Relaxed surfaces of Y3Ge2 (P4/mbm)

Miller indices refer to the conventional cell with roughly a = 7.6 Å, c = 4.3 Å. A slab's termination, or an adsorbate's site, needn't be the most stable one. Unless it was free, the lattice is the bulk crystal's, which may come from another functional.

A (001) slab (8 Ge and 12 Y atoms), relaxed in RPBE with the first 10 atoms held:
20
Lattice="7.6735 0 0 0 7.6735 0 0 0 21.742" pbc="T T F"
Y 2.517 1.319 6.595
Y 6.354 2.517 6.595
Y 1.319 5.156 6.595
Y 5.156 6.354 6.595
Y 0 0 8.547
Ge 4.803 0.966 8.547
Ge 0.966 2.87 8.547
Y 3.837 3.837 8.547
Ge 6.707 4.803 8.547
Ge 2.87 6.707 8.547
Y 2.477 1.36 10.711
Y 6.314 2.477 10.711
Y 1.36 5.197 10.711
Y 5.197 6.314 10.711
Ge 4.742 0.905 12.727
Ge 0.905 2.932 12.727
Ge 6.769 4.742 12.727
Ge 2.932 6.769 12.727
Y 0 0 13.073
Y 3.837 3.837 13.073

A (001) slab with O added as an adsorbate (8 Ge, 1 O and 12 Y atoms), relaxed in RPBE with the first 10 atoms held:
21
Lattice="7.6735 0 0 0 7.6735 0 0 0 21.742" pbc="T T F"
Y 0 0 6.171
Y 3.837 3.837 6.171
Ge 4.75 0.913 6.519
Ge 0.913 2.924 6.519
Ge 6.761 4.75 6.519
Ge 2.924 6.761 6.519
Y 2.517 1.32 8.547
Y 6.353 2.517 8.547
Y 1.32 5.157 8.547
Y 5.157 6.353 8.547
Ge 6.678 4.833 10.555
Y 0.004 0.003 10.703
Y 3.834 3.833 10.705
Ge 4.857 0.949 10.792
Ge 0.985 2.852 10.783
Ge 2.888 6.653 10.792
Y 2.571 1.265 12.625
Y 6.362 2.704 12.777
Y 1.133 5.148 12.777
Y 5.439 6.072 12.856
O 6.909 4.602 13.738

A (001) slab with O added as an adsorbate (8 Ge, 1 O and 12 Y atoms), relaxed in RPBE with the first 10 atoms held:
21
Lattice="7.6735 0 0 0 7.6735 0 0 0 21.742" pbc="T T F"
Y 0 0 6.171
Y 3.837 3.837 6.171
Ge 4.75 0.913 6.519
Ge 0.913 2.924 6.519
Ge 6.761 4.75 6.519
Ge 2.924 6.761 6.519
Y 2.517 1.32 8.547
Y 6.353 2.517 8.547
Y 1.32 5.157 8.547
Y 5.157 6.353 8.547
Y 0 0 10.699
Ge 4.839 1.002 10.748
Ge 0.995 2.842 10.688
Y 3.837 3.837 10.699
Ge 6.678 4.832 10.688
Ge 2.835 6.672 10.748
Y 2.522 1.315 12.604
Y 5.152 6.358 12.604
Y 6.459 2.622 12.861
Y 1.215 5.052 12.861
O 0 3.837 14.007

A (001) slab (8 Ge and 12 Y atoms), relaxed in RPBE with the first 10 atoms held:
20
Lattice="7.6735 0 0 0 7.6735 0 0 0 21.742" pbc="T T F"
Y 0 0 6.171
Y 3.837 3.837 6.171
Ge 4.75 0.913 6.519
Ge 0.913 2.924 6.519
Ge 6.761 4.75 6.519
Ge 2.924 6.761 6.519
Y 2.517 1.32 8.547
Y 6.353 2.517 8.547
Y 1.32 5.157 8.547
Y 5.157 6.353 8.547
Y 0.001 0.001 10.666
Ge 4.835 1 10.712
Ge 0.995 2.842 10.709
Y 3.837 3.835 10.668
Ge 6.673 4.838 10.716
Ge 2.837 6.675 10.712
Y 2.523 1.312 12.643
Y 6.362 2.53 12.644
Y 1.307 5.148 12.644
Y 5.135 6.376 12.633
